Relaxed point defects in AlSc2Cu3O6 (C2/m)

Each is one defect in a periodic cell, named by the atoms that it adds and removes. Nearby atoms may have rearranged, and its site needn't be the most stable one. Unless it was free, the lattice is the bulk crystal's, which may come from another functional.

Cu in place of one O atom (Al8Cu25O47Sc16, charge -4, atomic moments summing to 0.7 μB), loosely relaxed in r2SCAN:
96
Lattice="-10.7248 0 0.0156 -5.3624 9.2943 0.0078 3.5908 0 -11.3067" pbc="T T T"
Sc -7.2 3.01 -11.221
Sc -4.49 7.654 -11.236
Sc -9.855 7.72 -11.086
Sc -1.861 2.976 -10.804
O -8.065 1.341 -10.302
O -5.396 3.19 -10.345
O 0.191 3.174 -10.332
O -8.216 4.605 -10.328
O -2.888 4.77 -10.324
O -10.716 5.982 -10.31
O -5.35 5.981 -10.335
O -7.903 7.619 -10.343
O -2.626 7.755 -10.342
O -11.032 9.241 -10.336
O -5.444 9.178 -10.35
Cu -2.981 0.957 -9.486
Cu -0.623 0.657 -8.583
Cu -4.509 2.795 -8.586
Cu -5.061 0.121 -8.518
Cu -8.137 1.438 -8.473
Cu 0.061 3.145 -8.457
Cu -8.155 4.588 -8.482
Cu -2.722 4.721 -8.454
Cu -10.743 6.025 -8.476
Cu -5.278 5.984 -8.5
Cu -2.644 7.702 -8.502
Cu -8.15 8.006 -8.502
Cu -2.206 2.389 -8.051
O -7.871 4.636 -6.656
O -5.377 6.06 -6.67
O -2.718 7.879 -6.669
O -5.162 9.263 -6.697
O -5.187 0.043 -6.605
O -8.1 1.455 -6.64
O -5.439 3.222 -6.646
O 0.067 3.351 -6.585
O -2.467 4.782 -6.59
O -10.76 6.116 -6.641
O -8.083 7.899 -6.632
O -2.756 1.418 -6.413
Sc -0.839 1.56 -5.831
Al -8.921 0.015 -5.682
Sc -6.21 1.587 -5.667
Sc -3.558 3.123 -5.744
Al -6.21 4.642 -5.677
Sc -8.874 6.229 -5.722
Sc -11.582 7.799 -5.694
Sc -6.207 7.782 -5.735
Al -3.543 0.025 -5.56
Sc -8.895 3.12 -5.573
Al -11.561 4.706 -5.6
Sc -3.537 6.22 -5.616
O -7.285 0.014 -4.663
O -9.732 1.429 -4.661
O -1.65 3.272 -4.696
O -7.027 6.078 -4.702
O -9.72 7.87 -4.657
O -4.358 7.892 -4.663
O -4.432 1.444 -4.557
O -7.037 3.253 -4.6
O -9.906 4.74 -4.626
O -4.583 4.673 -4.641
O -12.372 6.148 -4.612
O -7.211 9.246 -4.628
Cu -1.762 3.198 -2.879
Cu -7.167 6.026 -2.88
Cu -9.92 1.377 -2.842
Cu -4.517 4.525 -2.806
Cu -9.814 4.67 -2.822
Cu -12.528 6.134 -2.797
Cu -9.849 7.799 -2.845
Cu -4.428 7.865 -2.834
Cu -12.561 9.195 -2.817
Cu -7.084 9.232 -2.823
Cu -4.6 1.512 -2.731
Cu -7.021 3.205 -2.748
O -1.876 3.17 -1.058
O -7.308 6.006 -1.063
O -10.033 1.365 -1.018
O -9.717 4.528 -1.024
O -4.387 4.494 -0.976
O -12.692 6.032 -0.986
O -9.923 7.797 -1.032
O -4.556 7.809 -1.015
O -12.434 9.166 -0.985
O -7.056 9.198 -1.004
O -4.685 1.407 -0.891
O -7.176 3.154 -0.907
Sc -5.396 6.092 -0.161
Sc -8.128 1.498 -0.057
Sc -2.767 1.478 -0.07
Sc -10.779 6.089 -0.113
Al -8.092 4.567 0
Al -2.732 4.574 -0.045
Al -10.746 9.169 -0.006
Al -5.447 9.21 -0.012

Cu in place of one Sc atom (Al8Cu25O48Sc15, charge -1, atomic moments summing to 1 μB), relaxed in r2SCAN:
96
Lattice="-10.7248 0 0.0156 -5.3624 9.2943 0.0078 3.5908 0 -11.3067" pbc="T T T"
Al -7.15 0.022 -11.27
Sc -4.534 1.614 -11.274
Sc 0.978 1.585 -11.301
O -5.49 0.001 -10.293
O -0.129 0.012 -10.306
O -2.613 1.423 -10.305
O 0.08 3.227 -10.309
O -5.235 3.267 -10.28
O -8.145 4.561 -10.328
O -2.792 4.655 -10.309
O -10.608 6.064 -10.3
O -5.264 6.085 -10.299
O -7.94 7.848 -10.304
O -2.594 7.853 -10.302
O -7.989 1.342 -10.242
Cu -5.36 0.006 -8.468
Cu 0.013 0.004 -8.48
Cu -2.68 1.429 -8.477
Cu -5.33 3.249 -8.469
Cu 0.014 3.224 -8.483
Cu -8.02 4.587 -8.499
Cu -2.682 4.648 -8.482
Cu -10.686 6.06 -8.472
Cu -5.346 6.082 -8.473
Cu -8.024 7.857 -8.477
Cu -2.681 7.876 -8.472
Cu -8.044 1.388 -8.437
O -0.067 3.222 -6.652
O -7.897 4.641 -6.657
O -2.538 4.651 -6.651
O -5.218 0.001 -6.638
O 0.149 0.004 -6.644
O -8.116 1.421 -6.607
O -2.751 1.422 -6.642
O -5.434 3.222 -6.636
O -10.797 6.075 -6.64
O -5.43 6.073 -6.64
O -8.11 7.873 -6.642
O -2.753 7.876 -6.635
Sc -0.887 1.552 -5.651
Sc -3.571 3.098 -5.652
Al -6.253 4.648 -5.651
Al -0.888 4.648 -5.663
Sc -8.93 6.194 -5.659
Al -8.934 0.002 -5.622
Al -3.571 -0.001 -5.65
Sc -6.25 1.55 -5.634
Sc -8.935 3.099 -5.635
Sc -3.57 6.198 -5.648
Sc -11.615 7.746 -5.633
Sc -6.25 7.744 -5.646
O -4.386 1.423 -4.651
O -7.071 3.23 -4.653
O -1.706 3.228 -4.673
O -4.605 4.649 -4.654
O -9.969 4.652 -4.659
O -7.075 6.069 -4.657
O -9.748 7.866 -4.651
O -7.288 9.292 -4.652
O -9.76 1.427 -4.623
O -12.431 6.068 -4.647
O -4.392 7.872 -4.646
O -12.647 9.291 -4.626
Cu -7.158 0.009 -2.803
Cu -4.459 1.425 -2.814
Cu -9.882 1.464 -2.781
Cu -7.145 3.231 -2.819
Cu -1.813 3.234 -2.845
Cu -4.461 4.641 -2.823
Cu -9.783 4.667 -2.834
Cu -12.507 6.064 -2.813
Cu -7.152 6.075 -2.819
Cu -9.828 7.858 -2.814
Cu -4.466 7.901 -2.812
Cu -7.148 9.289 -2.821
O -7.025 0.026 -0.979
O -4.533 1.417 -0.986
O -7.211 3.226 -0.994
O -1.924 3.232 -1.038
O -9.619 4.699 -1.032
O -4.336 4.65 -0.997
O -12.589 6.073 -0.985
O -7.203 6.088 -0.988
O -9.918 7.862 -0.986
O -4.535 7.898 -0.983
O -7.012 9.283 -0.997
O -9.978 1.487 -0.95
Al -5.365 0 0.006
Cu -10.765 3.083 0.011
Sc -5.363 3.08 0
Al -8.049 4.65 0.001
Al -2.665 4.626 -0.019
Sc -10.708 6.104 -0.021
Sc -5.353 6.201 0.004
Sc -13.381 7.76 0.019
Sc -8.058 7.757 0.012

Cu in place of one Al atom (Al7Cu25O48Sc16, charge -2), loosely relaxed in r2SCAN:
96
Lattice="-10.7248 0 0.0156 -5.3624 9.2943 0.0078 3.5908 0 -11.3067" pbc="T T T"
Sc -4.469 1.539 -11.29
Sc -7.139 3.085 -11.29
Sc -9.831 7.754 -11.279
O -0.136 0 -10.306
O -2.564 1.43 -10.299
O -5.273 3.232 -10.288
O 0.07 3.242 -10.31
O -2.821 4.618 -10.296
O -8.183 4.676 -10.288
O -10.637 6.062 -10.282
O -5.292 6.052 -10.302
O -7.925 7.863 -10.291
O -8.092 1.655 -10.201
O -2.726 7.643 -10.211
O -10.617 9.293 -10.196
Cu 0.005 0 -8.492
Cu -2.683 1.422 -8.48
Cu -5.349 3.225 -8.464
Cu 0.034 3.235 -8.485
Cu -8.052 4.642 -8.466
Cu -2.689 4.653 -8.474
Cu -10.71 6.069 -8.457
Cu -5.332 6.062 -8.477
Cu -8.044 7.872 -8.472
Cu -5.234 0 -8.413
Cu -8.104 1.556 -8.416
Cu -2.739 7.744 -8.426
O 0.157 0.001 -6.671
O -0.064 3.238 -6.651
O -5.223 0.001 -6.586
O -8.089 1.417 -6.597
O -2.768 1.431 -6.648
O -5.437 3.22 -6.628
O -7.897 4.649 -6.632
O -2.535 4.647 -6.641
O -10.799 6.076 -6.622
O -5.427 6.06 -6.644
O -8.129 7.865 -6.64
O -2.727 7.879 -6.607
Al 1.793 0.001 -5.655
Sc -0.888 1.55 -5.694
Al -0.888 4.648 -5.652
Sc -6.25 7.747 -5.684
Al -3.569 0.001 -5.645
Sc -6.245 1.556 -5.602
Sc -8.931 3.096 -5.64
Sc -3.573 3.1 -5.646
Al -6.25 4.649 -5.644
Sc -8.936 6.196 -5.638
Sc -3.569 6.2 -5.649
Sc -11.607 7.738 -5.595
O -1.916 0.001 -4.706
O -9.77 1.418 -4.68
O -1.701 3.216 -4.67
O -4.605 4.651 -4.652
O -7.065 6.08 -4.662
O -4.407 7.878 -4.687
O -7.292 0 -4.628
O -4.37 1.43 -4.64
O -7.075 3.24 -4.642
O -9.967 4.645 -4.645
O -12.438 6.056 -4.634
O -9.732 7.866 -4.633
Cu -1.903 0.001 -2.879
Cu -9.763 1.567 -2.862
Cu -4.399 7.729 -2.87
Cu -7.14 -0.001 -2.806
Cu -4.457 1.422 -2.81
Cu -7.178 3.235 -2.809
Cu -1.786 3.223 -2.832
Cu -9.814 4.63 -2.811
Cu -4.451 4.661 -2.818
Cu -12.538 6.06 -2.8
Cu -7.15 6.07 -2.825
Cu -9.822 7.873 -2.803
O -1.884 -0.001 -1.088
O -9.778 1.654 -1.076
O -4.411 7.637 -1.084
O -4.577 1.431 -0.992
O -7.212 3.243 -0.984
O -1.868 3.231 -1.008
O -4.322 4.618 -0.996
O -9.684 4.674 -0.988
O -12.574 6.051 -0.976
O -7.231 6.062 -1.001
O -9.939 7.864 -0.984
O -12.366 9.293 -0.983
Cu -10.719 0.006 0.012
Al -5.366 0 0.007
Sc -2.671 1.54 -0.006
Sc -5.367 3.098 0.008
Al -8.047 4.648 0.01
Al -2.684 4.646 0.002
Sc -10.729 6.196 0.014
Sc -5.368 6.209 0.007
Sc -8.031 7.753 0.003

Cu in place of one Al atom (Al7Cu25O48Sc16, charge -1, atomic moments summing to 1 μB), relaxed in r2SCAN:
96
Lattice="-10.7248 0 0.0156 -5.3624 9.2943 0.0078 3.5908 0 -11.3067" pbc="T T T"
Sc 0.921 1.56 -11.285
Sc -7.142 3.105 -11.284
Sc -4.438 7.743 -11.285
O -0.134 -0.001 -10.305
O -2.589 1.421 -10.302
O -5.268 3.231 -10.292
O 0.069 3.241 -10.303
O -2.816 4.622 -10.3
O -8.179 4.681 -10.288
O -10.631 6.062 -10.285
O -5.284 6.06 -10.298
O -7.948 7.872 -10.296
O -10.786 9.289 -10.275
O -8.074 1.647 -10.199
O -2.676 7.698 -10.238
Cu 0.001 0.001 -8.484
Cu -2.684 1.413 -8.476
Cu -5.342 3.229 -8.465
Cu 0.026 3.237 -8.475
Cu -8.051 4.648 -8.464
Cu -2.685 4.647 -8.476
Cu -10.703 6.062 -8.459
Cu -5.335 6.061 -8.471
Cu -8.046 7.881 -8.471
Cu -10.693 9.292 -8.458
Cu -8.095 1.541 -8.413
Cu -2.709 7.786 -8.443
O 0.147 0.003 -6.659
O -5.218 0.002 -6.631
O -8.103 1.422 -6.598
O -2.755 1.423 -6.643
O -5.433 3.221 -6.632
O -0.066 3.229 -6.643
O -7.898 4.648 -6.633
O -2.533 4.644 -6.646
O -10.794 6.073 -6.626
O -5.432 6.065 -6.64
O -8.12 7.872 -6.637
O -2.738 7.878 -6.623
Al 1.793 0.001 -5.655
Sc -0.889 1.549 -5.663
Al -0.888 4.648 -5.651
Sc -3.569 6.194 -5.656
Sc -6.253 7.746 -5.661
Al -3.569 0.001 -5.647
Sc -6.247 1.551 -5.625
Sc -8.933 3.101 -5.631
Sc -3.571 3.098 -5.646
Al -6.25 4.647 -5.643
Sc -8.933 6.197 -5.638
Sc -11.61 7.745 -5.623
O -9.762 1.418 -4.663
O -1.707 3.222 -4.662
O -4.603 4.648 -4.652
O -7.068 6.075 -4.655
O -4.397 7.873 -4.688
O -7.283 9.293 -4.654
O -4.382 1.423 -4.647
O -7.07 3.231 -4.646
O -9.968 4.65 -4.639
O -12.435 6.066 -4.644
O -9.746 7.872 -4.642
O -12.647 9.292 -4.628
Cu -4.405 7.749 -2.874
Cu -7.139 0 -2.811
Cu -1.811 0.003 -2.828
Cu -4.456 1.413 -2.814
Cu -9.79 1.51 -2.843
Cu -7.169 3.236 -2.815
Cu -1.796 3.233 -2.829
Cu -9.818 4.644 -2.809
Cu -4.451 4.65 -2.822
Cu -12.53 6.058 -2.811
Cu -7.157 6.066 -2.822
Cu -9.818 7.884 -2.808
O -4.428 7.647 -1.086
O -7.005 0.001 -0.991
O -1.717 0.006 -1.011
O -4.555 1.423 -0.988
O -9.826 1.597 -1.048
O -7.219 3.234 -0.988
O -1.871 3.234 -1.003
O -4.323 4.614 -0.997
O -9.686 4.673 -0.985
O -12.572 6.054 -0.983
O -7.234 6.063 -0.996
O -9.913 7.874 -0.983
Al -5.366 0 0.007
Cu -0.004 0 -0.002
Sc -8.063 1.55 -0.001
Sc -5.368 3.092 0.007
Al -8.046 4.648 0.01
Al -2.684 4.647 0.002
Sc -10.726 6.202 0.014
Sc -5.362 6.19 -0.002
Sc -13.422 7.737 -0.001

Sc in place of one O atom (Al8Cu24O47Sc17, charge +1, atomic moments summing to 1.4 μB), loosely relaxed in r2SCAN:
96
Lattice="-10.7248 0 0.0156 -5.3624 9.2943 0.0078 3.5908 0 -11.3067" pbc="T T T"
Sc 0.889 1.611 -11.277
Sc -4.519 1.615 -11.229
Sc -1.782 3.195 -11.213
Sc -7.149 6.212 -11.233
Sc -9.837 7.792 -11.171
O -8.185 4.625 -10.358
O -5.546 0.042 -10.294
O -0.166 0.025 -10.253
O -7.957 1.49 -10.313
O -5.366 3.321 -10.345
O 0.106 3.277 -10.333
O -2.838 4.787 -10.349
O -10.72 6.076 -10.346
O -5.282 6.124 -10.303
O -2.588 7.895 -10.333
O -7.876 8.031 -10.161
Cu -2.959 2.098 -8.926
Cu 0.765 0.044 -8.564
Cu -8.514 7.011 -8.563
Cu -5.226 0.166 -8.473
Cu -7.964 1.496 -8.475
Cu -0.269 3.129 -8.505
Cu -5.348 3.167 -8.512
Cu -8.042 4.625 -8.51
Cu -2.629 4.623 -8.523
Cu -10.746 6.046 -8.497
Cu -5.401 6.083 -8.474
Cu -2.602 7.861 -8.494
Sc -7.191 9.289 -8.298
O -7.987 8.003 -6.784
O -5.423 9.269 -6.819
O -2.703 1.375 -6.747
O -5.42 3.187 -6.672
O -7.861 4.518 -6.671
O -2.547 4.635 -6.68
O -10.907 6.079 -6.656
O -2.729 7.896 -6.658
O -5.199 0.005 -6.627
O -8.108 1.403 -6.641
O -0.058 3.224 -6.647
O -5.455 6.08 -6.647
Sc -8.93 6.184 -5.946
Sc -0.882 1.575 -5.665
Sc -3.563 3.071 -5.712
Al -6.251 4.621 -5.663
Al -0.896 4.65 -5.659
Sc -3.569 6.183 -5.714
Al -3.562 0.015 -5.641
Sc -6.237 1.543 -5.633
Sc -8.933 3.102 -5.601
Sc -11.588 7.733 -5.58
Al -14.228 9.287 -5.607
Sc -6.255 7.72 -5.527
O -1.925 0.021 -4.65
O -9.757 1.367 -4.686
O -1.724 3.225 -4.688
O -4.599 4.633 -4.697
O -9.948 4.703 -4.707
O -7.141 6.045 -4.718
O -9.67 7.819 -4.727
O -4.372 7.895 -4.69
O -7.261 0.001 -4.591
O -4.365 1.429 -4.631
O -7.047 3.203 -4.625
O -12.47 6.064 -4.63
Cu -1.856 3.231 -2.869
Cu -4.47 4.601 -2.867
Cu -9.819 4.786 -2.873
Cu -7.262 6.093 -2.886
Cu -9.761 7.786 -2.88
Cu -1.812 0.035 -2.82
Cu -9.817 1.387 -2.843
Cu -4.526 1.476 -2.777
Cu -7.097 3.19 -2.788
Cu -12.512 6.125 -2.793
Cu -4.417 7.929 -2.844
Cu -7.141 0.091 -2.74
O -1.678 0.048 -0.989
O -9.908 1.453 -1.009
O -1.922 3.25 -1.048
O -9.713 4.739 -1.032
O -4.351 4.658 -1.037
O -7.273 6.125 -1.049
O -9.9 7.852 -1.027
O -4.505 7.944 -1.01
O -6.989 0.089 -0.868
O -4.636 1.459 -0.898
O -7.224 3.234 -0.949
O -12.591 6.164 -0.949
Sc -10.758 3.148 -0.123
Sc -5.374 6.251 -0.137
Al -10.667 9.223 -0.11
Al -10.744 0.046 0.003
Al -8.068 4.701 -0.021
Al -2.704 4.688 -0.034
Sc -8.037 7.763 0

Sc in place of one O atom (Al8Cu24O47Sc17, charge +3), loosely relaxed in r2SCAN:
96
Lattice="-10.7248 0 0.0156 -5.3624 9.2943 0.0078 3.5908 0 -11.3067" pbc="T T T"
Sc -7.06 3.093 -11.262
Sc -1.699 6.2 -11.265
O -0.072 0.001 -10.308
O -2.485 1.45 -10.34
O -5.199 3.231 -10.306
O 0.131 3.235 -10.319
O -2.743 4.634 -10.31
O -8.103 4.657 -10.303
O -10.561 6.063 -10.296
O -5.234 6.058 -10.309
O -7.846 7.844 -10.332
O -7.886 1.367 -10.144
O -2.522 7.927 -10.144
Cu -4.8 -0.001 -8.982
Cu 0.009 0.001 -8.482
Cu -2.667 1.405 -8.515
Cu -8.557 2.254 -8.53
Cu -5.289 3.194 -8.482
Cu -0.024 3.278 -8.496
Cu -2.654 4.6 -8.489
Cu -8.011 4.685 -8.481
Cu -5.39 6.012 -8.486
Cu -10.65 6.105 -8.472
Cu -3.195 7.024 -8.532
Cu -8.026 7.89 -8.508
Sc -12.63 9.286 -8.274
O -10.992 9.293 -6.974
O -8.098 1.38 -6.816
O -2.736 7.91 -6.822
O 0.155 -0.001 -6.656
O -2.747 1.396 -6.676
O -5.432 3.213 -6.658
O -0.078 3.229 -6.668
O -2.538 4.634 -6.668
O -7.899 4.66 -6.66
O -5.441 6.066 -6.659
O -8.108 7.9 -6.669
O -10.795 6.084 -6.649
Sc -3.567 3.09 -5.671
Al -6.252 4.643 -5.655
Al -0.89 4.653 -5.665
Sc -8.928 6.206 -5.665
Al -3.449 0 -5.619
Al 1.757 0 -5.636
Sc -6.248 1.552 -5.645
Sc -0.873 1.564 -5.645
Sc -8.939 3.116 -5.637
Sc -3.578 6.177 -5.641
Sc -11.61 7.743 -5.632
Sc -6.236 7.73 -5.635
O -7.321 0.001 -4.691
O -4.402 1.356 -4.741
O -7.082 3.211 -4.681
O -1.71 3.224 -4.662
O -4.598 4.641 -4.668
O -9.96 4.653 -4.663
O -12.445 6.083 -4.672
O -7.073 6.07 -4.653
O -9.763 7.938 -4.732
O -1.87 0.001 -4.641
O -9.722 1.435 -4.642
O -4.359 7.859 -4.647
Cu -4.438 1.381 -2.883
Cu -9.797 7.914 -2.874
Cu -7.171 -0.001 -2.838
Cu -9.752 1.385 -2.769
Cu -7.138 3.208 -2.846
Cu -1.737 3.204 -2.822
Cu -9.791 4.616 -2.832
Cu -4.431 4.676 -2.837
Cu -12.5 6.088 -2.836
Cu -7.102 6.09 -2.812
Cu -4.389 7.912 -2.774
Cu -7.099 9.293 -2.807
O -6.974 -0.001 -0.998
O -4.467 1.418 -1.04
O -7.167 3.23 -1.011
O -1.784 3.198 -0.979
O -9.627 4.609 -1.003
O -4.266 4.686 -1.007
O -12.53 6.064 -1.002
O -7.147 6.097 -0.968
O -9.828 7.877 -1.031
O -6.98 9.291 -0.971
O -9.837 1.36 -0.885
O -4.477 7.934 -0.888
Sc -5.295 3.108 -0.083
Sc -10.658 6.185 -0.077
Al -5.299 0 -0.025
Al -0.047 0.001 -0.048
Sc -7.943 1.581 -0.002
Sc -2.656 1.551 -0.008
Al -13.341 4.645 0.002
Al -7.98 4.648 -0.007
Sc -13.305 7.713 0.007
Sc -8.02 7.742 0.007

Sc in place of one O atom (Al8Cu24O47Sc17, charge +5), loosely relaxed in r2SCAN:
96
Lattice="-10.7248 0 0.0156 -5.3624 9.2943 0.0078 3.5908 0 -11.3067" pbc="T T T"
Sc 0.901 1.55 -11.288
Sc -7.05 3.081 -11.237
Sc -1.681 6.203 -11.231
O -2.554 1.45 -10.361
O -5.146 3.174 -10.33
O 0.124 3.238 -10.3
O -8.098 4.641 -10.285
O -2.728 4.628 -10.304
O -10.504 6.106 -10.326
O -5.215 6.051 -10.286
O -7.957 7.864 -10.349
O -5.474 9.281 -10.284
O -7.836 1.327 -10.109
O -2.447 7.964 -10.115
Cu -3.14 6.899 -8.562
Cu -0.027 0.011 -8.468
Cu -2.44 1.532 -8.524
Cu -8.552 2.348 -8.537
Cu -5.229 3.135 -8.505
Cu -0.07 3.268 -8.479
Cu -2.631 4.532 -8.483
Cu -8.024 4.725 -8.467
Cu -5.393 6.01 -8.472
Cu -10.618 6.054 -8.498
Cu -8.065 7.902 -8.513
Cu -4.45 0.455 -8.328
Sc -12.854 9.283 -8.271
O -11.165 9.279 -7.146
O -8.165 1.392 -6.828
O -2.799 7.882 -6.85
O -2.722 1.394 -6.682
O -5.42 3.2 -6.687
O -0.087 3.222 -6.656
O -2.546 4.609 -6.666
O -7.911 4.668 -6.655
O -10.787 6.061 -6.678
O -5.45 6.055 -6.657
O -8.119 7.912 -6.666
O 0.135 0.003 -6.649
Sc -6.278 1.558 -5.683
Al -6.259 4.639 -5.668
Al -0.896 4.646 -5.668
Sc -11.633 7.714 -5.697
Sc -0.859 1.572 -5.607
Sc -8.955 3.127 -5.623
Sc -3.575 3.088 -5.637
Sc -8.94 6.204 -5.639
Sc -3.593 6.162 -5.641
Sc -6.234 7.714 -5.644
Al -3.635 9.293 -5.611
Al -8.758 9.281 -5.538
O -4.425 1.328 -4.77
O -7.075 3.195 -4.714
O -4.614 4.631 -4.664
O -12.444 6.09 -4.706
O -9.801 7.947 -4.748
O -12.681 9.28 -4.737
O -9.719 1.435 -4.616
O -1.72 3.224 -4.641
O -9.972 4.655 -4.646
O -7.08 6.067 -4.646
O -4.368 7.851 -4.642
O -7.206 9.286 -4.612
Cu -4.46 1.357 -2.892
Cu -7.106 3.253 -2.889
Cu -12.456 6.046 -2.877
Cu -9.849 7.906 -2.875
Cu -12.522 9.284 -2.885
Cu -9.769 1.366 -2.752
Cu -1.73 3.182 -2.801
Cu -9.801 4.616 -2.812
Cu -4.439 4.685 -2.833
Cu -7.088 6.102 -2.804
Cu -4.411 7.91 -2.775
Cu -7.132 9.292 -2.797
O -7.12 3.301 -1.063
O -6.976 0.003 -1.045
O -4.482 1.415 -1.034
O -1.776 3.16 -0.95
O -9.617 4.6 -0.973
O -4.244 4.704 -1
O -12.461 5.984 -1.049
O -9.859 7.855 -1.015
O -7.049 9.291 -0.966
O -9.837 1.323 -0.855
O -7.128 6.121 -0.95
O -4.481 7.956 -0.877
Sc -7.887 1.675 -0.22
Sc -13.252 7.611 -0.229
Sc -5.261 3.134 -0.089
Al -5.494 9.286 -0.111
Al -13.325 4.622 0.007
Al -7.961 4.667 0
Sc -10.635 6.16 -0.009
Sc -8.058 7.731 -0.009
Al -10.688 9.288 -0.017

Sc in place of one O atom (Al8Cu24O47Sc17, charge -1), loosely relaxed in r2SCAN:
96
Lattice="-10.7248 0 0.0156 -5.3624 9.2943 0.0078 3.5908 0 -11.3067" pbc="T T T"
Sc -4.4 1.589 -11.206
Sc -1.713 6.185 -11.193
Sc -9.751 7.675 -11.179
Sc -7.103 3.044 -10.837
O -5.263 6.06 -10.351
O -7.852 7.811 -10.352
O -8.059 1.168 -10.341
O -2.491 1.423 -10.346
O 0.157 3.177 -10.331
O -5.136 3.28 -10.291
O -2.75 4.608 -10.305
O -8.153 4.794 -10.329
O -10.583 5.977 -10.334
O -2.66 7.904 -10.332
O -5.471 9.273 -10.327
Cu -10.381 9.228 -8.791
Cu -5.515 2.314 -8.552
Sc -7.548 0.341 -8.509
Cu -2.848 1.395 -8.527
Cu 0.198 3.154 -8.49
Cu -2.615 4.623 -8.488
Cu -8.043 5.052 -8.492
Cu -5.298 6.126 -8.52
Cu -10.87 6.843 -8.53
Cu -2.669 7.062 -8.515
Cu -8.108 7.815 -8.526
Cu -5.415 9.265 -8.489
Cu -7.787 2.804 -8.092
O -5.201 0.049 -6.686
O 0.146 0.005 -6.664
O -2.736 1.438 -6.677
O -0.002 3.201 -6.657
O -2.492 4.635 -6.671
O -7.883 4.662 -6.652
O -10.702 6 -6.676
O -5.399 6.085 -6.689
O -8.105 7.86 -6.685
O -2.802 7.954 -6.748
O -8.136 1.354 -6.648
O -5.35 3.247 -6.636
Sc -11.567 7.735 -5.897
Al -3.574 0.006 -5.706
Sc -6.197 1.559 -5.705
Sc -0.889 1.561 -5.697
Sc -3.561 3.11 -5.666
Al -6.204 4.647 -5.687
Al -11.567 4.652 -5.669
Sc -3.537 6.22 -5.669
Sc -6.245 7.736 -5.687
Sc -8.934 6.194 -5.643
Al -14.294 9.288 -5.566
Sc -8.928 3.08 -5.528
O -4.357 1.428 -4.678
O -7.041 3.231 -4.669
O -1.664 3.236 -4.656
O -4.564 4.701 -4.664
O -12.403 6.105 -4.724
O -7.03 6.07 -4.665
O -9.758 7.879 -4.718
O -12.619 9.259 -4.662
O -7.287 9.285 -4.734
O -9.764 1.404 -4.575
O -9.946 4.631 -4.612
O -4.384 7.863 -4.633
Cu -4.449 1.398 -2.862
Cu -12.514 6.136 -2.891
Cu -9.847 7.896 -2.893
Cu -7.217 9.253 -2.933
Cu -7.111 3.204 -2.836
Cu -1.653 3.222 -2.803
Cu -9.824 4.527 -2.784
Cu -4.441 4.701 -2.837
Cu -7.07 6.048 -2.826
Cu -4.373 7.868 -2.775
Cu -12.527 9.245 -2.81
Cu -9.784 1.423 -2.708
O -12.59 6.091 -1.061
O -9.891 7.879 -1.064
O -7.085 9.23 -1.135
O -4.529 1.396 -1.041
O -7.158 3.196 -1.007
O -1.745 3.204 -0.954
O -9.662 4.542 -0.966
O -4.294 4.63 -1.017
O -7.163 6.041 -0.99
O -12.409 9.271 -0.953
O -4.479 7.906 -0.903
O -9.865 1.357 -0.83
Sc -10.691 6.136 -0.18
Al -5.521 9.249 -0.22
Sc -2.676 1.541 -0.092
Sc -5.307 3.088 -0.028
Al -13.358 4.631 -0.021
Al -8.005 4.618 -0.015
Sc -8.072 7.703 -0.023
Al -10.71 9.273 -0.021

Sc in place of one O atom (Al8Cu24O47Sc17, charge -3), loosely relaxed in r2SCAN:
96
Lattice="-10.7248 0 0.0156 -5.3624 9.2943 0.0078 3.5908 0 -11.3067" pbc="T T T"
Sc -4.508 1.665 -11.117
Sc -1.783 3.2 -11.029
Sc -7.169 6.29 -10.811
O -0.068 0.006 -10.417
O 0.177 3.314 -10.355
O -5.425 3.367 -10.36
O -5.563 0.008 -10.322
O -7.961 1.514 -10.331
O -8.224 4.558 -10.323
O -2.833 4.876 -10.341
O -10.616 6.17 -10.323
O -5.143 6.177 -10.315
O -2.634 7.959 -10.343
O -8.167 8.108 -10.314
Cu -2.563 1.859 -8.963
Cu -0.479 0.491 -8.556
Cu -5.663 0.164 -8.477
Cu -8.015 1.496 -8.491
Cu -4.766 2.853 -8.542
Cu -0.472 2.978 -8.504
Cu -2.677 4.213 -8.493
Cu -8.176 4.401 -8.467
Cu -5.105 6.041 -8.472
Cu -10.582 6.114 -8.475
Cu -2.645 7.891 -8.501
Sc -8.443 8.819 -8.409
Cu -7.388 6.568 -8.103
O -2.837 1.156 -6.694
O -8.086 1.404 -6.652
O -5.497 3.143 -6.693
O -2.728 7.826 -6.659
O -10.605 9.246 -6.655
O -5.156 9.203 -6.744
O 0.07 3.298 -6.645
O -7.903 4.577 -6.611
O -2.476 4.773 -6.628
O -5.339 5.976 -6.626
O -10.726 6.069 -6.626
O -8.173 7.82 -6.546
Sc -0.888 1.521 -6.007
Sc -3.531 3.03 -6.02
Al -6.206 4.563 -5.66
Al -0.864 4.619 -5.663
Sc -11.618 7.709 -5.676
Sc -6.193 7.729 -5.732
Al -3.565 9.261 -5.702
Sc -6.221 1.536 -5.613
Sc -8.94 3.043 -5.577
Sc -3.536 6.115 -5.556
Sc -8.918 6.144 -5.548
Al -8.909 9.268 -5.461
O -1.723 3.131 -4.814
O -9.789 1.362 -4.708
O -4.561 4.515 -4.679
O -7.002 6.03 -4.7
O -4.375 7.849 -4.682
O -7.199 9.265 -4.671
O -4.377 1.417 -4.624
O -7.05 3.19 -4.593
O -9.967 4.632 -4.58
O -12.363 6.058 -4.587
O -9.781 7.856 -4.572
O -12.652 9.268 -4.644
Cu -1.847 3.148 -2.973
Cu -1.657 0.077 -2.872
Cu -9.867 1.397 -2.867
Cu -7.091 6.071 -2.882
Cu -4.515 7.943 -2.868
Cu -7.162 0.113 -2.817
Cu -4.546 1.569 -2.78
Cu -4.476 4.519 -2.833
Cu -9.869 4.822 -2.764
Cu -12.356 6.115 -2.753
Cu -7.051 3.194 -2.741
Cu -9.999 7.786 -2.746
O -1.647 0.1 -1.05
O -1.9 3.266 -1.139
O -7.207 6.136 -1.081
O -4.599 7.957 -1.05
O -7.045 0.207 -0.981
O -9.896 1.474 -1.023
O -4.347 4.708 -1.001
O -9.724 4.844 -0.952
O -4.638 1.541 -0.922
O -7.214 3.257 -0.902
O -12.522 6.123 -0.928
O -10.033 7.864 -0.919
Sc -10.736 3.201 -0.165
Sc -13.425 7.822 -0.18
Sc -8.071 7.804 -0.119
Al -5.37 0.063 -0.014
Al -0.039 0.078 -0.03
Sc -2.708 1.633 -0.001
Al -13.41 4.695 -0.037
Al -8.053 4.738 -0.015
Sc -5.364 6.266 0.004
